Relaxed point defects in LaAlO3 (Pm-3m)

Each is one defect in a periodic cell, named by the atoms that it adds and removes. Nearby atoms may have rearranged, and its site needn't be the most stable one. Unless it was free, the lattice is the bulk crystal's, which may come from another functional.

One O vacancy (Al16La16O47), relaxed in r2SCAN:
79
Lattice="-7.5744 -7.5744 0 0 7.5744 7.5744 -7.5744 0 -7.5744" pbc="T T T"
Al -13.24 -5.681 -5.681
O -11.366 -5.681 -5.681
O -9.472 -3.789 -5.681
Al -9.465 -1.899 -5.681
O -9.447 0.007 -5.681
O -5.702 0.007 -5.681
O -9.472 -5.681 -3.789
La -11.362 -3.782 -3.782
La -7.574 -3.786 -3.786
O -13.249 -1.891 -3.789
O -9.474 -1.896 -3.789
La -11.361 -0.005 -3.782
La -7.574 0.011 -3.799
La -3.788 -0.005 -3.782
O -9.447 1.894 -3.794
O -5.702 1.894 -3.794
Al -9.465 -5.681 -1.899
O -13.249 -3.789 -1.891
O -9.474 -3.789 -1.896
Al -13.259 -1.894 -1.894
O -11.362 -1.894 -1.894
Al -9.464 -1.894 -1.894
O -7.574 -1.894 -1.894
Al -5.685 -1.894 -1.894
O -3.787 -1.894 -1.894
O -13.249 0.001 -1.896
O -9.474 0.001 -1.891
O -5.675 0.001 -1.891
O -1.9 0.001 -1.896
Al -9.465 1.894 -1.888
O -7.574 1.894 -1.88
Al -5.684 1.894 -1.888
O -3.787 1.894 -1.894
O -9.447 -5.681 0.007
O -5.702 -5.681 0.007
La -11.361 -3.782 -0.005
La -7.574 -3.799 0.011
La -3.788 -3.782 -0.005
O -13.249 -1.896 0.001
O -9.474 -1.891 0.001
O -5.675 -1.891 0.001
O -1.9 -1.896 0.001
La -11.362 -0.005 -0.005
La -7.574 -0.001 -0.001
La -3.786 -0.005 -0.005
La 0 0.011 0.011
O -9.472 1.894 0.002
O -5.676 1.894 0.002
La -7.574 3.789 -0.001
O -9.447 -3.794 1.894
O -5.702 -3.794 1.894
Al -9.465 -1.888 1.894
O -7.574 -1.88 1.894
Al -5.684 -1.888 1.894
O -3.787 -1.894 1.894
O -9.472 0.002 1.894
O -5.676 0.002 1.894
Al -9.469 1.894 1.894
O -7.574 1.894 1.894
Al -5.68 1.894 1.894
O -3.783 1.894 1.894
Al -1.909 1.894 1.894
O -5.676 3.785 1.894
O -7.574 5.668 1.894
Al -5.684 5.675 1.894
O -3.787 5.681 1.894
La -7.574 -0.001 3.789
O -5.676 1.894 3.785
La -3.786 3.792 3.792
La 0 3.776 3.776
O -5.675 5.679 3.786
O -1.9 5.683 3.786
O -7.574 1.894 5.668
Al -5.684 1.894 5.675
O -3.787 1.894 5.681
O -5.675 3.786 5.679
O -1.9 3.786 5.683
Al -1.89 5.681 5.681
O 0 5.681 5.681
